Relaxed structures from a DFT study of AlMe2Cl adsorbed on TiN(111), with a full layer of O in the places of the next N, and H on one O in three

They can include metastable forms and reference structures, such as a clean host or a free molecule. Learned potentials proposed many of the starting structures, and made any amorphous part.

A slab (AlC2ClH10N36O24Ti48), relaxed in r2SCAN+rVV10 with the first 48 atoms held:
122
Lattice="10.3475 0 0 -5.1737 8.9612 0 0 0 31" pbc="T T F"
O 1.725 0 5
O 6.898 0 5
O -0.862 1.494 5
O 4.311 1.494 5
O 1.725 2.987 5
O 6.898 2.987 5
O -0.862 4.481 5
O 4.311 4.481 5
O -3.449 5.974 5
O 1.725 5.974 5
O -0.862 7.468 5
O 4.311 7.468 5
Ti 3.449 0 5.95
Ti 8.623 0 5.95
Ti 0.862 1.494 5.95
Ti 6.036 1.494 5.95
Ti -1.725 2.987 5.95
Ti 3.449 2.987 5.95
Ti 0.862 4.481 5.95
Ti 6.036 4.481 5.95
Ti -1.725 5.974 5.95
Ti 3.449 5.974 5.95
Ti -4.311 7.468 5.95
Ti 0.862 7.468 5.95
N 0 0 7.17
N 5.174 0 7.17
N 2.587 1.494 7.17
N 7.761 1.494 7.17
N 0 2.987 7.17
N 5.174 2.987 7.17
N -2.587 4.481 7.17
N 2.587 4.481 7.17
N 0 5.974 7.17
N 5.174 5.974 7.17
N -2.587 7.468 7.17
N 2.587 7.468 7.17
Ti 1.725 0 8.389
Ti 6.898 0 8.389
Ti -0.862 1.494 8.389
Ti 4.311 1.494 8.389
Ti 1.725 2.987 8.389
Ti 6.898 2.987 8.389
Ti -0.862 4.481 8.389
Ti 4.311 4.481 8.389
Ti -3.449 5.974 8.389
Ti 1.725 5.974 8.389
Ti -0.862 7.468 8.389
Ti 4.311 7.468 8.389
N 0.863 1.498 9.616
N 6.034 1.496 9.616
N -1.721 2.985 9.617
N 3.453 2.989 9.615
N 0.858 4.479 9.615
N 6.034 4.476 9.614
N -1.727 5.976 9.615
N 3.447 5.979 9.615
N -4.305 7.469 9.616
N 0.865 7.47 9.617
N -1.724 8.958 9.614
N 3.449 8.958 9.613
Ti -0.001 0.001 10.836
Ti 5.174 0 10.836
Ti 2.593 1.491 10.842
Ti 7.754 1.488 10.841
Ti -2.585 4.479 10.834
Ti 2.584 4.478 10.834
Ti -0.003 5.981 10.844
Ti 5.173 5.974 10.83
Ti 0.001 2.989 10.852
Ti 5.174 2.984 10.86
Ti -2.578 7.472 10.864
Ti 2.582 7.473 10.86
N -0.857 1.503 12.07
N 4.316 1.499 12.069
N 1.71 2.988 12.071
N 6.889 2.99 12.063
N -0.857 4.47 12.072
N 4.317 4.47 12.066
N -3.444 5.982 12.067
N 1.731 5.978 12.063
N -0.872 7.468 12.071
N 4.302 7.468 12.068
N -3.448 8.952 12.065
N 1.73 8.951 12.07
Ti 3.464 0.052 13.239
Ti 6.077 1.453 13.228
Ti 0.802 7.454 13.229
Ti 8.664 0.068 13.261
Ti 0.913 1.426 13.26
Ti 3.371 2.99 13.255
Ti 8.541 2.979 13.256
Ti 6.075 4.549 13.262
Ti 0.897 4.557 13.264
Ti -1.69 5.909 13.265
Ti 3.489 5.91 13.253
Ti 5.967 7.467 13.264
O 10.345 -0.001 14.261
O 2.593 1.496 14.264
O 7.756 1.484 14.271
O 5.171 2.994 14.346
O 2.584 4.48 14.261
O 7.758 4.472 14.262
O -0.005 5.975 14.268
O 5.17 5.97 14.256
O -2.597 7.457 14.337
O 2.594 7.46 14.345
O 5.177 -0.001 14.435
O -0.001 2.984 14.385
H 5.185 2.902 15.316
H -0.003 2.978 15.349
H 2.504 7.482 15.315
H -2.478 7.559 15.325
Al 5.287 0.047 16.301
H 1.51 6.801 16.733
H 6.215 2.478 16.788
H 4.42 2.476 16.887
H 2.569 8.238 16.937
C 5.329 1.877 17.033
C 1.542 7.857 17.027
Cl -1.779 8.116 17.041
H 5.382 1.743 18.12
H 1.359 7.844 18.108

A slab (AlC2ClH10N36O24Ti48), relaxed in r2SCAN+rVV10 with the first 48 atoms held:
122
Lattice="10.3475 0 0 -5.1737 8.9612 0 0 0 31" pbc="T T F"
O 1.725 0 5
O 6.898 0 5
O -0.862 1.494 5
O 4.311 1.494 5
O 1.725 2.987 5
O 6.898 2.987 5
O -0.862 4.481 5
O 4.311 4.481 5
O -3.449 5.974 5
O 1.725 5.974 5
O -0.862 7.468 5
O 4.311 7.468 5
Ti 3.449 0 5.95
Ti 8.623 0 5.95
Ti 0.862 1.494 5.95
Ti 6.036 1.494 5.95
Ti -1.725 2.987 5.95
Ti 3.449 2.987 5.95
Ti 0.862 4.481 5.95
Ti 6.036 4.481 5.95
Ti -1.725 5.974 5.95
Ti 3.449 5.974 5.95
Ti -4.311 7.468 5.95
Ti 0.862 7.468 5.95
N 0 0 7.17
N 5.174 0 7.17
N 2.587 1.494 7.17
N 7.761 1.494 7.17
N 0 2.987 7.17
N 5.174 2.987 7.17
N -2.587 4.481 7.17
N 2.587 4.481 7.17
N 0 5.974 7.17
N 5.174 5.974 7.17
N -2.587 7.468 7.17
N 2.587 7.468 7.17
Ti 1.725 0 8.389
Ti 6.898 0 8.389
Ti -0.862 1.494 8.389
Ti 4.311 1.494 8.389
Ti 1.725 2.987 8.389
Ti 6.898 2.987 8.389
Ti -0.862 4.481 8.389
Ti 4.311 4.481 8.389
Ti -3.449 5.974 8.389
Ti 1.725 5.974 8.389
Ti -0.862 7.468 8.389
Ti 4.311 7.468 8.389
N 0.861 1.499 9.616
N 6.032 1.496 9.617
N -1.721 2.986 9.614
N 3.453 2.99 9.616
N 0.86 4.479 9.614
N 6.037 4.477 9.615
N -1.724 5.978 9.617
N 3.449 5.978 9.615
N -4.306 7.468 9.615
N 0.865 7.467 9.617
N -1.728 8.96 9.613
N 3.446 8.957 9.614
Ti 0 -0.001 10.831
Ti 2.588 1.494 10.837
Ti 7.759 1.494 10.833
Ti -2.578 4.481 10.843
Ti 2.582 4.484 10.841
Ti 0 5.973 10.835
Ti 5.172 5.97 10.835
Ti -0.002 8.954 10.841
Ti 0 2.997 10.863
Ti 5.175 2.991 10.852
Ti -2.58 7.468 10.862
Ti 2.582 7.467 10.859
N -0.859 1.502 12.066
N 4.315 1.502 12.071
N 1.716 2.984 12.064
N 6.885 2.987 12.07
N -0.857 4.473 12.071
N 4.32 4.469 12.072
N -3.449 5.982 12.064
N 1.728 5.982 12.069
N -0.873 7.468 12.071
N 4.301 7.468 12.068
N -3.443 8.952 12.068
N 1.732 8.955 12.063
Ti 0.902 4.523 13.231
Ti -1.708 5.92 13.233
Ti 0.804 7.485 13.231
Ti 3.483 0.066 13.273
Ti 8.662 0.068 13.261
Ti 0.899 1.427 13.254
Ti 6.07 1.421 13.255
Ti 3.365 2.999 13.258
Ti 8.544 2.986 13.255
Ti 6.085 4.551 13.267
Ti 3.491 5.909 13.255
Ti 5.967 7.472 13.265
O 2.585 1.496 14.261
O 7.756 1.488 14.262
O -0.003 2.976 14.347
O -2.582 4.474 14.265
O 2.582 4.487 14.27
O 5.173 5.97 14.261
O -2.596 7.472 14.338
O 2.594 7.469 14.346
O -0.005 8.956 14.267
O 5.17 8.959 14.257
O 5.172 2.985 14.385
O 0.004 5.974 14.434
H 5.173 2.98 15.349
H 0.017 3.062 15.318
H -2.481 7.356 15.324
H 2.498 7.442 15.316
Al 0.116 5.935 16.301
H 1.45 8.188 16.697
H 1.121 3.532 16.754
H -0.668 3.486 16.915
C 0.23 4.108 17.032
Cl -1.806 6.761 17.04
H 2.542 6.79 16.969
C 1.502 7.143 17.021
H 0.314 4.242 18.117
H 1.292 7.178 18.097

A slab (AlC2ClH10N36O24Ti48), relaxed in rev-vdW-DF2 with the first 48 atoms held:
122
Lattice="10.362 0 0 -5.181 8.9737 0 0 0 31.0434" pbc="T T F"
O 1.727 0 5.007
O 6.908 0 5.007
O -0.863 1.496 5.007
O 4.317 1.496 5.007
O 1.727 2.991 5.007
O 6.908 2.991 5.007
O -0.863 4.487 5.007
O 4.317 4.487 5.007
O -3.454 5.982 5.007
O 1.727 5.982 5.007
O -0.863 7.479 5.007
O 4.317 7.479 5.007
Ti 3.454 0 5.958
Ti 8.635 0 5.958
Ti 0.863 1.496 5.958
Ti 6.045 1.496 5.958
Ti -1.727 2.991 5.958
Ti 3.454 2.991 5.958
Ti 0.863 4.487 5.958
Ti 6.045 4.487 5.958
Ti -1.727 5.982 5.958
Ti 3.454 5.982 5.958
Ti -4.317 7.479 5.958
Ti 0.863 7.479 5.958
N 0 0 7.18
N 5.181 0 7.18
N 2.591 1.496 7.18
N 7.772 1.496 7.18
N 0 2.991 7.18
N 5.181 2.991 7.18
N -2.591 4.487 7.18
N 2.591 4.487 7.18
N 0 5.982 7.18
N 5.181 5.982 7.18
N -2.591 7.479 7.18
N 2.591 7.479 7.18
Ti 1.727 0 8.401
Ti 6.908 0 8.401
Ti -0.863 1.496 8.401
Ti 4.317 1.496 8.401
Ti 1.727 2.991 8.401
Ti 6.908 2.991 8.401
Ti -0.863 4.487 8.401
Ti 4.317 4.487 8.401
Ti -3.454 5.982 8.401
Ti 1.727 5.982 8.401
Ti -0.863 7.479 8.401
Ti 4.317 7.479 8.401
N 0.864 1.5 9.63
N 6.042 1.498 9.63
N -1.724 2.99 9.63
N 3.457 2.993 9.628
N 0.859 4.486 9.628
N 6.042 4.482 9.628
N -1.73 5.985 9.628
N 3.451 5.988 9.629
N -4.311 7.48 9.629
N 0.866 7.481 9.63
N -1.727 8.971 9.628
N 3.454 8.97 9.627
Ti -2.588 4.485 10.849
Ti 2.588 4.485 10.849
Ti 5.18 5.983 10.845
Ti -0.001 0.002 10.851
Ti 5.182 0 10.852
Ti 2.596 1.494 10.856
Ti 7.766 1.491 10.856
Ti 0.001 2.993 10.867
Ti 5.181 2.989 10.874
Ti -0.003 5.989 10.857
Ti -2.582 7.482 10.878
Ti 2.586 7.484 10.875
N -0.858 1.506 12.085
N 4.322 1.502 12.084
N 1.712 2.993 12.085
N 6.898 2.994 12.079
N -0.858 4.476 12.087
N 4.324 4.477 12.081
N -3.449 5.991 12.081
N 1.732 5.988 12.078
N -0.874 7.479 12.085
N 4.308 7.479 12.082
N -3.452 8.965 12.08
N 1.732 8.965 12.085
Ti 6.085 1.453 13.248
Ti 0.802 7.465 13.248
Ti 3.468 0.052 13.256
Ti 8.675 0.068 13.275
Ti 0.913 1.429 13.277
Ti 3.377 2.994 13.269
Ti 8.553 2.984 13.274
Ti 0.898 4.564 13.281
Ti 6.083 4.556 13.278
Ti -1.693 5.92 13.28
Ti 3.494 5.919 13.27
Ti 5.976 7.479 13.282
O 10.359 0 14.288
O 2.596 1.497 14.291
O 7.765 1.487 14.299
O 2.587 4.486 14.288
O 7.768 4.48 14.288
O -0.004 5.984 14.295
O 5.178 5.979 14.284
O -0.002 2.989 14.411
O 5.178 2.999 14.371
O -2.6 7.469 14.361
O 2.597 7.472 14.369
O 0.001 8.972 14.465
H 5.182 2.916 15.352
H -0.003 2.984 15.385
H 2.517 7.497 15.351
H -2.477 7.557 15.364
Al 5.282 0.041 16.353
H 1.551 6.832 16.793
H 4.323 2.455 16.891
H 6.136 2.502 16.869
H 2.593 8.305 16.959
C 5.247 1.88 17.086
C 1.57 7.899 17.078
Cl -1.778 8.047 17.091
H 5.258 1.756 18.183
H 1.409 7.895 18.17

A slab (AlC2ClH10N36O24Ti48), relaxed in vdW-DF2 with the first 48 atoms held:
122
Lattice="10.6041 0 0 -5.3021 9.1834 0 0 0 31.7688" pbc="T T F"
O 1.768 0 5.124
O 7.069 0 5.124
O -0.883 1.531 5.124
O 4.418 1.531 5.124
O 1.768 3.061 5.124
O 7.069 3.061 5.124
O -0.883 4.592 5.124
O 4.418 4.592 5.124
O -3.535 6.122 5.124
O 1.768 6.122 5.124
O -0.883 7.653 5.124
O 4.418 7.653 5.124
Ti 3.534 0 6.098
Ti 8.837 0 6.098
Ti 0.883 1.531 6.098
Ti 6.186 1.531 6.098
Ti -1.768 3.061 6.098
Ti 3.534 3.061 6.098
Ti 0.883 4.592 6.098
Ti 6.186 4.592 6.098
Ti -1.768 6.122 6.098
Ti 3.534 6.122 6.098
Ti -4.418 7.653 6.098
Ti 0.883 7.653 6.098
N 0 0 7.348
N 5.302 0 7.348
N 2.651 1.531 7.348
N 7.953 1.531 7.348
N 0 3.061 7.348
N 5.302 3.061 7.348
N -2.651 4.592 7.348
N 2.651 4.592 7.348
N 0 6.122 7.348
N 5.302 6.122 7.348
N -2.651 7.653 7.348
N 2.651 7.653 7.348
Ti 1.768 0 8.597
Ti 7.069 0 8.597
Ti -0.883 1.531 8.597
Ti 4.418 1.531 8.597
Ti 1.768 3.061 8.597
Ti 7.069 3.061 8.597
Ti -0.883 4.592 8.597
Ti 4.418 4.592 8.597
Ti -3.535 6.122 8.597
Ti 1.768 6.122 8.597
Ti -0.883 7.653 8.597
Ti 4.418 7.653 8.597
N 0.885 1.536 9.853
N 6.183 1.533 9.853
N -1.764 3.059 9.854
N 3.539 3.063 9.851
N 0.878 4.59 9.852
N 6.183 4.586 9.85
N -1.77 6.126 9.851
N 3.531 6.129 9.851
N -4.411 7.655 9.851
N 0.887 7.656 9.854
N -1.767 9.18 9.852
N 3.534 9.179 9.85
Ti 5.303 0.001 11.096
Ti 10.602 0.002 11.092
Ti 2.66 1.529 11.104
Ti 7.944 1.523 11.104
Ti 0.002 3.063 11.125
Ti 5.304 3.058 11.136
Ti -2.647 4.591 11.091
Ti 2.65 4.588 11.089
Ti -0.004 6.131 11.105
Ti 5.301 6.123 11.085
Ti -2.641 7.659 11.14
Ti 2.644 7.66 11.136
N -0.878 1.538 12.366
N 4.425 1.534 12.369
N 1.754 3.063 12.366
N 7.061 3.062 12.361
N -0.88 4.582 12.368
N 4.423 4.582 12.358
N -3.529 6.129 12.359
N 1.771 6.127 12.36
N -0.89 7.656 12.37
N 4.411 7.655 12.36
N -3.533 9.177 12.36
N 1.769 9.175 12.371
Ti 3.562 0.06 13.572
Ti 8.886 0.081 13.591
Ti 0.944 1.452 13.591
Ti 6.226 1.473 13.566
Ti 3.442 3.066 13.584
Ti 8.741 3.053 13.587
Ti 0.925 4.682 13.594
Ti 6.23 4.673 13.584
Ti -1.726 6.046 13.596
Ti 3.583 6.048 13.574
Ti 0.81 7.649 13.565
Ti 6.105 7.652 13.589
O 2.656 1.538 14.597
O 7.953 1.52 14.605
O 2.649 4.594 14.593
O 7.948 4.584 14.595
O -0.007 6.12 14.602
O 5.299 6.119 14.588
O -5.302 9.182 14.594
O -0.001 3.059 14.722
O 5.298 3.081 14.683
O -2.666 7.638 14.671
O 2.669 7.643 14.682
O -0.002 9.181 14.804
H 5.307 3.049 15.659
H -0.001 3.053 15.694
H 2.631 7.633 15.657
H -2.586 7.732 15.662
Al 5.376 0.017 16.741
H 6.424 2.408 17.149
H 1.374 6.915 17.059
H 4.635 2.495 17.29
C 1.446 7.941 17.439
H 2.485 8.294 17.352
C 5.52 1.866 17.456
Cl -1.911 8.402 17.456
H 5.593 1.774 18.547
H 1.27 7.867 18.518
